Relaxed point defects in CdMg4Te5 (P3m1)

Each is one defect in a periodic cell, named by the atoms that it adds and removes. Nearby atoms may have rearranged, and its site needn't be the most stable one. Unless it was free, the lattice is the bulk crystal's, which may come from another functional.

One Te vacancy (Cd8Mg32Te39), relaxed in r2SCAN+rVV10:
79
Lattice="-9.1379 0 0 4.5689 -7.9136 0 0 0 37.236" pbc="T T T"
Cd -4.278 -0.053 -0.002
Cd 1.495 -3.472 0.189
Te -2.471 -3.961 2.489
Te 4.492 -7.789 2.582
Te -0.064 -7.873 2.801
Te 2.123 -3.887 2.855
Mg -2.313 -1.317 3.492
Mg -0.224 -5.219 3.614
Mg -6.986 -1.195 3.627
Mg -4.65 -5.231 3.655
Te -2.334 -1.31 6.334
Te -4.681 -5.222 6.445
Te -0.123 -5.239 6.419
Te -6.945 -1.253 6.429
Cd -0.038 -7.897 7.383
Cd 4.464 -7.872 7.432
Cd 2.155 -3.898 7.414
Cd -2.388 -3.908 7.451
Te -0.043 -7.893 10.231
Te 4.507 -7.886 10.266
Te -2.346 -3.928 10.279
Te 2.217 -3.926 10.254
Mg -0.055 -5.26 11.169
Mg -4.636 -5.247 11.176
Mg -6.901 -1.288 11.163
Mg -2.341 -1.29 11.19
Te -4.597 -5.262 13.986
Te -0.026 -5.266 13.981
Te -6.876 -1.304 13.976
Te -2.309 -1.306 13.996
Mg -0.025 -7.902 14.921
Mg 4.549 -7.901 14.919
Mg -2.308 -3.948 14.918
Mg 2.258 -3.942 14.915
Te -6.847 -3.956 17.725
Te -2.277 -3.957 17.727
Te -9.13 -0.001 17.728
Te -4.562 -0.001 17.727
Mg -4.561 -5.277 18.658
Mg 0.009 -5.278 18.658
Mg -6.844 -1.32 18.661
Mg -2.276 -1.32 18.662
Te -4.529 -5.291 21.467
Te 0.039 -5.294 21.465
Te -6.81 -1.332 21.468
Te -2.249 -1.33 21.471
Mg -6.814 -3.972 22.393
Mg -2.24 -3.972 22.396
Mg -9.095 -0.017 22.398
Mg -4.529 -0.013 22.417
Te -6.787 -3.985 25.199
Te -2.207 -3.984 25.203
Te -9.06 -0.032 25.205
Te -4.504 -0.02 25.23
Mg -4.497 -5.301 26.112
Mg -2.209 -1.347 26.135
Mg 0.076 -5.292 26.165
Mg -6.783 -1.359 26.156
Te -4.466 -5.312 28.914
Te -2.171 -1.36 28.939
Te 0.107 -5.284 28.98
Te -6.759 -1.393 28.969
Mg -4.466 -0.037 29.827
Mg -2.211 -3.994 29.891
Mg -9.03 -0.019 29.861
Mg -6.713 -4.027 29.951
Te -4.452 -0.04 32.612
Te -2.212 -3.974 32.702
Te -9.001 -0.024 32.665
Te -6.614 -4.092 32.786
Mg 0.111 -5.309 33.49
Mg -6.719 -1.396 33.504
Mg -2.172 -1.306 33.619
Mg -4.332 -5.407 33.858
Te -0.162 -5.327 36.253
Te -6.751 -1.151 36.266
Te -1.975 -1.332 36.362
Cd -4.5 -7.319 36.879
Cd -2.972 -4.914 36.946
